Relaxed surfaces of Ba2MoO5 (Pnma)

Miller indices refer to the conventional cell with roughly a = 7.4 Å, b = 5.8 Å, c = 11.4 Å. A slab's termination, or an adsorbate's site, needn't be the most stable one. Unless it was free, the lattice is the bulk crystal's, which may come from another functional.

A (101) slab (16 Ba, 8 Mo and 40 O atoms), relaxed in r2SCAN:
64
Lattice="5.7554 0 0 0 13.6436 0 0 0 27.5064" pbc="T T F"
O 0.02 13.316 8.009
O 2.857 13.316 8.009
Ba 4.317 6.353 8.343
O 1.439 6.463 8.366
Ba 4.317 1.752 9.079
Mo 1.439 13.429 9.058
O 1.439 1.576 9.381
O 0.01 4.306 9.363
O 2.868 4.306 9.363
O 4.317 8.804 9.38
Ba 1.439 8.86 9.479
Ba 4.317 11.571 9.531
O 1.439 11.532 9.573
Mo 1.439 5.282 9.827
O 2.938 6.818 10.557
O 5.695 6.818 10.557
O 2.924 13.506 10.762
O 5.709 13.506 10.762
Mo 4.317 8.17 11.242
O 1.439 4.914 11.629
O 4.317 1.964 11.708
O 2.937 9.268 11.729
O 5.696 9.268 11.729
Ba 4.317 4.623 11.854
Ba 1.439 2.044 12.066
Mo 4.317 0.102 12.249
Ba 1.439 11.723 12.157
O 4.317 11.862 12.315
O 4.317 7.187 12.872
Ba 1.439 7.327 13.052
O 2.944 0.294 13.458
O 5.689 0.294 13.458
O 0.067 3.736 14.049
O 2.811 3.736 14.049
Ba 4.317 10.347 14.454
O 1.439 10.487 14.634
O 1.439 5.811 15.191
Mo 1.439 3.928 15.257
Ba 4.317 5.951 15.349
Ba 4.317 1.986 15.441
Ba 1.439 13.051 15.652
O 1.439 2.066 15.799
O 0.06 8.406 15.778
O 2.818 8.406 15.778
O 4.317 12.76 15.877
Mo 1.439 9.503 16.265
O 0.047 4.168 16.744
O 2.831 4.168 16.744
O 0.06 10.856 16.95
O 2.817 10.856 16.95
Mo 4.317 12.391 17.679
O 4.317 6.142 17.933
Ba 1.439 6.103 17.976
Ba 4.317 8.813 18.028
O 4.317 2.454 18.125
O 1.439 8.87 18.127
O 2.887 13.367 18.144
O 5.746 13.367 18.144
Ba 1.439 2.278 18.428
Mo 4.317 4.245 18.448
O 4.317 11.211 19.141
Ba 1.439 11.321 19.164
O 2.898 4.358 19.498
O 5.735 4.358 19.498

A (001) slab (8 Ba, 4 Mo and 20 O atoms), relaxed in r2SCAN:
32
Lattice="5.7554 0 0 0 7.4151 0 0 0 26.3515" pbc="T T F"
Ba 4.317 7.06 8.076
O 1.439 7.306 8.11
O 0.083 5.023 8.986
O 2.795 5.023 8.986
O 4.317 1.926 9.272
Ba 1.439 2.434 9.366
Mo 1.439 6.096 9.54
O 2.888 7.386 10.337
O 5.745 7.386 10.337
Mo 4.317 1.38 11.072
Ba 4.317 5.083 11.295
O 1.439 5.362 11.345
O 2.926 2.428 11.607
O 5.707 2.428 11.607
O 4.317 0.242 12.546
Ba 1.439 0.172 12.726
Ba 1.439 3.88 13.625
O 4.317 3.949 13.806
O 2.926 6.135 14.745
O 5.707 6.135 14.745
O 1.439 1.654 15.007
Ba 4.317 1.375 15.056
Mo 4.317 5.088 15.28
O 2.888 3.678 16.014
O 5.745 3.678 16.014
Mo 1.439 2.388 16.812
Ba 1.439 6.142 16.986
O 4.317 5.633 17.08
O 0.083 1.316 17.366
O 2.795 1.316 17.366
O 1.439 3.598 18.242
Ba 4.317 3.353 18.275

A (011) slab (24 Ba, 12 Mo and 60 O atoms), relaxed in r2SCAN with the first 46 atoms held:
96
Lattice="7.4151 0 0 0 12.8175 0 0 0 31.2277" pbc="T T F"
O 5.371 0.277 12.221
O 5.752 6.686 12.221
O 6.116 3.96 12.394
O 5.007 10.369 12.394
Ba 0.177 1.51 12.84
Ba 3.531 7.918 12.84
O 3.708 5.117 13.043
O 0 11.525 13.043
Ba 3.884 2.315 13.245
Ba 7.238 8.724 13.245
O 1.3 6.273 13.691
O 2.408 12.682 13.691
O 1.663 3.548 13.864
O 2.044 9.956 13.864
Mo 2.352 5.16 14.675
Mo 1.356 11.569 14.675
Ba 6.043 5.329 14.76
Ba 5.08 11.738 14.76
O 6.116 2.614 15.073
O 5.007 9.023 15.073
O 0.213 0.053 15.329
O 3.494 6.462 15.329
O 3.708 3.824 15.614
O 0 10.233 15.614
O 3.921 1.187 15.899
O 7.202 7.595 15.899
O 1.3 5.034 16.155
O 2.408 11.443 16.155
Ba 1.372 2.32 16.468
Ba 2.336 8.728 16.468
Mo 5.063 2.489 16.553
Mo 6.059 8.898 16.553
O 5.752 4.101 17.363
O 5.371 10.51 17.363
O 6.116 1.376 17.537
O 5.007 7.785 17.537
Ba 3.531 5.334 17.983
Ba 0.177 11.743 17.983
O 3.708 2.532 18.185
O 0 8.941 18.185
Ba 7.238 6.139 18.387
Ba 3.884 12.548 18.387
O 1.3 3.688 18.833
O 2.408 10.097 18.833
O 1.663 0.963 19.007
O 2.044 7.372 19.007
O 0.204 0.992 7.968
O 2.438 2.723 8.022
O 3.804 7.565 8.229
Ba 3.631 5.075 8.265
Ba 7.314 11.255 8.408
O 1.379 9.204 8.492
O 1.556 6.34 8.873
Mo 1.476 1.662 9.039
Mo 2.343 7.966 9.368
O 2.695 0.501 9.624
Ba 5.321 1.523 9.747
Ba 5.946 7.872 9.759
O 5.95 5.187 9.888
O 5.144 11.687 9.894
O 0.698 2.647 10.296
O 3.578 8.967 10.378
O 3.624 6.192 10.634
O 0.079 12.739 10.566
O 7.173 10.127 10.729
O 3.96 3.508 10.787
O 1.348 7.834 10.999
Ba 1.109 5.173 11.269
Ba 2.44 11.158 11.284
Mo 4.927 5.044 11.415
Mo 6.117 11.48 11.441
Mo 2.41 2.577 19.786
Mo 1.22 9.014 19.813
Ba 6.148 2.9 19.944
Ba 4.816 8.885 19.959
O 5.056 6.224 20.229
O 0.253 10.55 20.441
O 3.465 3.931 20.499
O 7.332 7.865 20.594
O 3.786 1.319 20.662
O 7.285 5.091 20.85
O 4.406 11.411 20.932
O 1.436 2.37 21.334
O 2.243 8.871 21.34
Ba 2.238 6.186 21.468
Ba 1.614 12.534 21.481
O 6.403 0.739 21.604
Mo 6.05 6.091 21.86
Mo 5.183 12.395 22.188
O 5.264 7.718 22.355
O 5.087 4.853 22.736
Ba 3.606 2.803 22.82
O 0.096 6.493 22.999
Ba 7.338 8.982 22.963
O 6.146 11.334 23.205
O 3.912 0.248 23.259

A (010) slab (16 Ba, 8 Mo and 40 O atoms), relaxed in r2SCAN with the first 26 atoms held:
64
Lattice="7.4151 0 0 0 11.4527 0 0 0 27.3108" pbc="T T F"
O 5.371 1.033 12.217
Ba 0.177 2.413 12.217
Ba 3.884 3.314 12.217
O 1.663 4.693 12.217
Mo 2.352 6.498 12.217
Ba 6.043 6.687 12.217
O 3.494 7.955 12.217
O 7.202 9.224 12.217
Ba 2.336 10.492 12.217
Mo 6.059 10.681 12.217
O 1.3 7.05 13.596
O 5.007 10.129 13.596
O 0 0 13.655
O 2.408 1.324 13.715
O 6.116 4.402 13.715
O 3.708 5.726 13.655
Mo 1.356 0.772 15.094
Ba 5.08 0.961 15.094
O 0.213 2.229 15.094
O 3.921 3.497 15.094
Ba 1.372 4.765 15.094
Mo 5.063 4.955 15.094
O 5.752 6.759 15.094
Ba 3.531 8.139 15.094
Ba 7.238 9.04 15.094
O 2.044 10.42 15.094
O 2.819 1.332 8.046
O 6.637 4.925 7.963
O 3.865 5.245 8.08
O 0.163 0.038 8.278
Mo 5.328 5.248 9.073
Mo 1.62 0.793 9.198
Ba 5.472 1.198 9.326
Ba 1.593 4.564 9.25
O 0.524 2.318 9.485
O 5.839 6.944 9.54
Ba 7.357 9.252 9.469
Ba 3.555 8.224 9.584
O 2.2 10.394 9.561
O 5.637 3.9 10.254
O 1.358 7.052 10.75
O 5.069 10.102 10.746
O 2.54 1.335 10.77
O 3.718 5.72 10.779
O 7.388 0.004 10.967
O 3.734 5.73 16.344
O 1.167 7.061 16.54
O 7.405 11.447 16.532
O 2.349 1.325 16.561
O 6.053 4.376 16.565
O 5.486 9.627 17.057
Ba 0.153 2.498 17.727
O 1.508 4.668 17.75
O 5.284 1.218 17.771
Ba 3.766 3.526 17.842
O 3.184 8.044 17.826
Ba 5.651 6.925 17.984
Mo 2.088 6.519 18.112
Ba 2.115 10.291 18.061
Mo 5.795 10.974 18.238
O 3.545 5.764 19.033
O 7.257 10.971 19.231
O 0.889 7.058 19.264
O 4.486 10.651 19.348

A (111) slab (24 Ba, 12 Mo and 60 O atoms), relaxed in r2SCAN with the first 38 atoms held:
96
Lattice="9.3866 0 0 3.5289 12.3221 0 0 0 28.4628" pbc="T T F"
Ba 8.021 1.514 12.111
Ba 6.315 5.138 12.126
O 5.293 2.516 12.191
O 11.751 8.677 12.191
Ba 2.566 3.519 12.271
Ba 7.8 12.217 12.257
O 1.59 0.974 12.487
O 11.037 6.138 12.547
Ba 5.092 9.462 12.82
O 4.23 6.884 13.119
O 8.048 9.597 13.464
Mo 2.553 7.234 13.736
O 7.489 6.922 13.814
O 6.026 0.674 14.032
Ba 10.729 10.54 14.037
O 7.159 3.185 14.096
O 4.58 4.12 14.192
Mo 1.576 0.848 14.303
O 3.529 1.678 14.304
Mo 5.482 2.507 14.305
O 9.987 7.839 14.304
O 6.007 11.557 14.417
O 9.286 0.17 14.512
O 1.032 2.681 14.577
Ba 9.244 5.137 14.571
O 3.097 8.756 14.794
Mo 8.033 8.443 14.873
O 2.539 6.081 15.144
O 6.357 8.793 15.489
Ba 5.495 6.216 15.788
O 5.468 2.381 16.121
O 8.936 9.539 16.061
Ba 8.021 12.159 16.337
O 1.764 0.839 16.417
Ba 2.786 3.461 16.352
O 8.222 7 16.417
Ba 8.424 1.841 16.497
Ba 4.272 10.539 16.483
O 8.535 4.219 8.074
Ba 9.64 6.814 8.143
Ba 7.632 1.717 8.172
O 5.918 10.409 8.236
O 5.221 2.782 8.259
O 5.01 7.697 8.301
Ba 6.198 5.309 8.474
O 7.708 8.421 8.682
Ba 8.66 10.912 8.987
O 11.496 11.306 9.106
Mo 6.008 8.878 9.243
O 10.787 8.578 9.574
O 10.733 4.91 9.668
O 9.46 2.281 9.767
Ba 4.897 12.186 9.885
Mo 9.143 4.133 9.97
O 6 0.923 10.08
Mo 5.06 2.557 10.062
O 8.209 5.831 10.065
O 3.977 9.51 10.083
O 6.989 3.364 10.166
O 3.456 1.743 10.26
O 4.506 4.378 10.372
Ba 3.332 6.917 10.437
Mo 11.62 10.146 10.499
O 6.695 10.348 10.644
O 5.977 7.782 10.792
O 9.901 10.493 11.226
Ba 8.967 7.968 11.608
O 12.402 11.291 11.733
O 9.1 4.007 11.798
O 7.38 4.532 16.848
O 11.132 11.123 16.812
Ba 10.834 7.872 16.956
O 10.084 5.123 17.305
O 3.974 7.847 17.703
Mo 8.461 5.577 17.98
O 3.945 5.119 18.232
O 0.988 2.442 18.305
O 6.032 11.373 18.321
O 3.582 1.683 18.352
Ba 7.463 8.999 18.426
O 3.518 12.135 18.483
Mo 1.961 0.893 18.579
O 6.292 6.271 18.627
O 9.162 11.01 18.571
Mo 10.864 11.596 18.571
O 6.967 1.037 18.674
Ba 5.839 3.381 18.739
O 9.075 7.05 18.901
Mo 4.603 6.892 19.103
O 8.359 4.48 19.376
Ba 1.764 4.534 19.733
O 5.328 8.359 19.945
O 11.37 10.546 19.938
O 1.852 0.812 20.347
O 3.479 6.435 20.411
Ba 4.377 10.741 20.49

A (210) slab (32 Ba, 16 Mo and 80 O atoms), relaxed in r2SCAN with the first 50 atoms held:
128
Lattice="11.4527 0 0 0 13.6924 0 0 0 29.1344" pbc="T T F"
O 3.497 0.683 12.409
O 2.229 7.529 12.409
O 7.05 5.681 12.51
O 10.129 12.527 12.51
Mo 6.498 3.952 12.648
Ba 10.492 3.96 12.635
Ba 6.687 10.807 12.635
Mo 10.681 10.798 12.648
O 5.726 2.008 13.009
O 0 8.854 13.009
Ba 0.961 0.055 13.383
Mo 4.955 0.064 13.369
Mo 0.772 6.91 13.369
Ba 4.765 6.901 13.383
O 1.324 5.181 13.507
O 4.402 12.027 13.507
O 7.955 3.333 13.609
O 9.224 10.179 13.609
Ba 3.314 3.122 13.937
O 10.42 6.537 13.948
Ba 2.413 9.968 13.937
O 6.759 13.383 13.948
O 10.129 1.354 14.134
O 7.05 8.201 14.134
O 5.726 4.427 14.567
O 0 11.273 14.567
O 4.402 0.653 15.001
O 1.324 7.5 15.001
O 1.033 2.317 15.186
Ba 8.139 5.732 15.198
O 4.693 9.163 15.186
Ba 9.04 12.579 15.198
O 3.497 5.521 15.526
O 2.229 12.367 15.526
O 10.129 3.673 15.627
O 7.05 10.519 15.627
Mo 10.681 1.944 15.765
Ba 6.687 1.953 15.751
Mo 6.498 8.79 15.765
Ba 10.492 8.799 15.751
O 0 0 16.126
O 5.726 6.846 16.126
Ba 0.961 4.894 16.5
Mo 4.955 4.902 16.486
Mo 0.772 11.749 16.486
Ba 4.765 11.74 16.5
O 4.402 3.173 16.624
O 1.324 10.02 16.624
O 9.224 1.325 16.725
O 7.955 8.171 16.725
O 9.583 5.326 7.687
O 7.671 12.151 8.06
O 0.079 2.371 8.496
O 5.739 8.355 8.627
Ba 9.039 2.69 8.822
O 0.608 6.181 8.85
Ba 7.853 9.678 8.887
O 5.057 13.346 8.925
Mo 10.324 5.987 9.122
O 9.505 7.563 9.401
Mo 6.688 12.725 9.436
O 7.423 0.796 9.52
O 2.503 2.692 9.538
O 3.316 9.537 9.483
Ba 10.251 12.761 9.804
Ba 6.666 6.103 9.862
O 5.867 11.003 9.877
Mo 0.923 1.9 9.998
O 1.308 0.143 10.092
Mo 4.789 8.75 10.171
Ba 4.875 1.848 10.336
O 9.655 4.777 10.279
Ba 0.945 8.698 10.43
O 4.308 7.026 10.483
Ba 3.504 12.02 10.634
O 10.433 1.525 10.663
Ba 2.298 5.141 10.756
O 7.999 12.213 10.751
O 6.748 8.423 10.939
O 7.034 3.465 10.962
O 10.168 10.216 10.974
O 11.436 6.53 11.5
O 5.702 13.367 11.53
O 1.063 2.832 11.62
O 4.51 9.486 11.856
O 4.696 4.357 12.041
O 1.022 11.171 12.032
Ba 8.149 0.898 12.107
Ba 9.016 7.834 12.171
Ba 2.423 1.11 17.027
Ba 3.29 7.867 16.963
O 6.749 4.529 17.102
O 10.422 11.344 17.094
O 10.237 6.214 17.278
O 6.79 12.868 17.514
O 11.429 2.333 17.605
O 5.709 9.17 17.634
O 4.442 5.485 18.161
O 1.021 7.277 18.195
O 1.308 12.235 18.173
O 2.272 3.487 18.383
Ba 8.024 10.559 18.379
O 4.707 0.483 18.472
Ba 9.23 3.68 18.5
Ba 6.672 7.003 18.704
O 10.035 8.674 18.651
Ba 10.602 0.16 18.798
O 3.928 10.924 18.855
O 7.034 1.865 19.042
Mo 10.515 6.951 18.963
Mo 6.649 0.108 19.136
Ba 4.525 2.939 19.33
O 0.14 4.697 19.258
Ba 0.94 9.597 19.273
O 1.696 1.212 19.614
O 8.229 13.008 19.597
Mo 0.962 2.975 19.698
O 9.042 6.163 19.651
O 3.779 8.137 19.733
Mo 4.597 9.713 20.012
O 10.783 2.354 20.209
Ba 2.127 6.022 20.247
O 6.334 9.519 20.285
Ba 3.313 13.01 20.312
O 0.013 7.346 20.507
O 5.805 13.329 20.639
O 1.945 3.549 21.075
O 3.857 10.374 21.447

A (111) slab (24 Ba, 12 Mo and 60 O atoms), relaxed in r2SCAN with the first 38 atoms held:
96
Lattice="9.3866 0 0 3.5289 12.3221 0 0 0 28.6083" pbc="T T F"
Ba 8.021 1.514 12.111
Ba 6.315 5.138 12.126
O 5.293 2.516 12.191
O 11.751 8.677 12.191
Ba 2.566 3.519 12.271
Ba 7.8 12.217 12.257
O 1.59 0.974 12.487
O 11.037 6.138 12.547
Ba 5.092 9.462 12.82
O 4.23 6.884 13.119
O 8.048 9.597 13.464
Mo 2.553 7.234 13.736
O 7.489 6.922 13.814
O 6.026 0.674 14.032
Ba 10.729 10.54 14.037
O 7.159 3.185 14.096
O 4.58 4.12 14.192
Mo 1.576 0.848 14.303
O 3.529 1.678 14.304
Mo 5.482 2.507 14.305
O 9.987 7.839 14.304
O 6.007 11.557 14.417
O 9.286 0.17 14.512
O 1.032 2.681 14.577
Ba 9.244 5.137 14.571
O 3.097 8.756 14.794
Mo 8.033 8.443 14.873
O 2.539 6.081 15.144
O 6.357 8.793 15.489
Ba 5.495 6.216 15.788
O 5.468 2.381 16.121
O 8.936 9.539 16.061
Ba 8.021 12.159 16.337
O 1.764 0.839 16.417
Ba 2.786 3.461 16.352
O 8.222 7 16.417
Ba 8.424 1.841 16.497
Ba 4.272 10.539 16.483
Ba 9.882 7.006 7.95
Ba 5.993 5.044 8.135
O 6.009 10.27 8.22
O 5.151 2.611 8.265
O 8.446 5.026 8.291
O 5.243 7.566 8.45
O 7.959 8.462 8.862
Ba 8.818 11.116 8.973
O 11.517 11.099 9.074
Mo 6.222 8.84 9.335
O 10.901 8.457 9.623
O 10.519 5.245 9.729
Ba 4.812 12.103 9.718
O 9.677 2.5 9.792
Mo 9.03 4.137 9.896
Mo 5.028 2.442 10.026
O 7.134 3.697 10.028
O 3.461 1.594 10.214
O 4.042 9.437 10.173
O 6.125 1.004 10.257
O 4.522 4.279 10.315
Ba 3.41 6.873 10.446
Mo 11.66 10.062 10.521
O 6.66 10.371 10.648
O 6.215 7.759 10.919
O 9.893 10.427 11.183
Ba 9.042 7.937 11.596
O 8.912 4.476 11.697
O 12.385 11.319 11.701
O 11.082 11.389 16.752
O 7.5 4.511 16.919
Ba 10.876 7.958 16.955
O 10.116 5.297 17.499
O 4.095 7.584 17.515
Mo 8.437 5.667 18.045
O 1.047 2.583 18.21
Ba 7.193 8.938 18.231
O 3.572 1.674 18.251
O 6.086 11.379 18.341
O 0.117 0.043 18.448
Mo 1.899 0.928 18.542
O 6.219 6.274 18.509
O 6.858 0.876 18.587
O 12.046 9.767 18.607
Mo 10.899 11.458 18.626
Ba 5.931 3.26 18.785
O 9.365 10.494 18.775
O 4.014 4.922 18.877
O 8.934 7.25 18.998
Mo 4.438 6.807 19.073
O 8.343 4.629 19.495
Ba 1.657 4.316 19.869
O 2.782 6.861 19.96
O 5.171 8.095 20.118
O 1.885 0.971 20.325
Ba 4.384 10.794 20.373
Ba 10.552 8.783 20.453
O 11.298 11.289 20.476

A (013) slab (32 Ba, 16 Mo and 80 O atoms), relaxed in r2SCAN:
128
Lattice="7.4151 0 0 0 20.7192 0 0 0 28.6563" pbc="T T F"
O 1.45 0.116 8.232
O 3.742 1.721 8.245
O 6.155 19.006 8.34
O 5.076 8.887 8.376
O 2.322 10.631 8.46
O 7.375 7.293 8.591
O 3.804 17.271 8.668
O 7.072 12.436 8.997
Mo 2.332 1.229 9.322
O 1.405 2.788 9.286
Ba 0.259 14.875 9.279
Ba 5.969 0.79 9.407
Ba 3.668 4.181 9.436
Ba 4.86 11.2 9.426
Ba 2.276 8.091 9.527
Mo 1.163 11.449 9.53
O 2.108 13.109 9.537
Mo 5.037 18.309 9.512
Mo 6.031 7.989 9.579
Ba 1.346 18.651 9.573
O 4.95 6.531 9.722
O 0.015 9.911 9.699
O 3.841 19.736 9.676
Ba 7.221 4.788 9.987
O 6.126 16.792 9.997
Ba 3.965 15.073 10.073
O 3.63 1.713 10.729
O 1.52 0.267 10.817
O 2.036 5.666 10.801
O 5.186 9.054 11.027
O 1.743 15.819 11.125
O 5.958 19.259 11.105
O 7.209 7.319 11.171
O 1.691 11.16 11.255
O 3.811 17.41 11.36
O 6.94 2.422 11.515
O 4.989 4.184 11.621
O 6.451 14.283 11.634
O 4.21 12.571 11.686
O 2.273 8.014 12.14
O 1.419 18.373 12.347
Ba 3.689 20.239 12.295
O 0.131 4.927 12.519
Mo 1.32 6.45 12.523
Ba 0.003 9.65 12.525
Ba 2.261 3.015 12.64
Ba 4.99 6.59 12.628
Mo 2.439 16.926 12.597
Ba 1.628 13.46 12.667
O 3.943 14.918 12.739
Ba 6.163 16.978 12.679
Mo 5.323 13.541 12.826
Mo 5.966 3.169 12.893
Ba 7.345 20.621 13.038
Ba 3.81 10.246 13.121
O 4.855 1.841 13.294
O 6.197 11.999 13.305
O 2.516 5.627 13.581
O 0.292 7.225 13.841
O 1.442 15.908 13.776
O 3.581 17.457 13.93
O 7.334 2.603 14.142
O 2.133 0.765 14.228
O 5.401 4.433 14.213
O 1.693 10.723 14.443
O 5.84 14.391 14.428
O 3.627 12.553 14.515
O 7.288 18.418 14.726
O 3.999 7.931 14.815
O 5.15 19.967 14.881
O 6.224 9.529 15.075
O 2.489 3.157 15.351
O 1.147 13.315 15.362
Ba 0.103 4.91 15.536
Ba 3.637 15.255 15.618
Mo 1.616 1.615 15.83
Mo 2.258 11.987 15.763
O 0.236 0.238 15.917
Ba 5.336 1.696 15.99
Ba 1.282 8.565 16.029
Ba 5.968 12.141 16.017
Ba 2.455 18.897 15.977
Ba 3.711 5.506 16.131
Mo 5.027 8.706 16.133
O 3.839 10.229 16.137
Mo 6.146 18.949 16.059
O 5.127 17.502 16.309
Ba 7.397 15.636 16.361
O 5.981 7.142 16.517
O 2.743 0.873 17.023
O 0.503 2.585 16.971
O 1.282 10.971 17.035
O 3.233 12.734 17.141
O 0.103 18.465 17.296
O 5.399 3.995 17.401
O 3.501 7.837 17.485
O 5.451 20.056 17.532
O 1.479 6.102 17.629
O 2.25 16.616 17.551
O 5.227 14.889 17.839
O 5.743 9.49 17.856
O 7.337 13.443 17.927
Ba 0.258 0.082 18.583
Ba 3.513 10.368 18.67
O 2.418 19.083 18.66
O 1.243 8.625 18.934
O 3.723 5.245 18.957
O 0.134 16.139 18.98
O 5.815 2.047 19.119
Mo 4.871 3.706 19.127
Ba 5.984 7.064 19.129
Mo 2.323 7.167 19.078
Ba 5.054 17.224 19.083
Mo 1.329 17.566 19.144
Ba 1.153 3.956 19.23
Ba 7.376 10.975 19.22
Ba 2.262 14.366 19.249
Mo 6.04 13.927 19.334
Ba 3.966 0.281 19.377
O 5.113 12.368 19.371
O 3.365 2.72 19.66
O 0.096 18.604 19.988
O 3.667 7.863 20.066
O 6.03 4.525 20.196
O 1.368 6.269 20.281
O 2.447 16.869 20.316
O 0.034 13.435 20.411
O 5.158 15.04 20.425
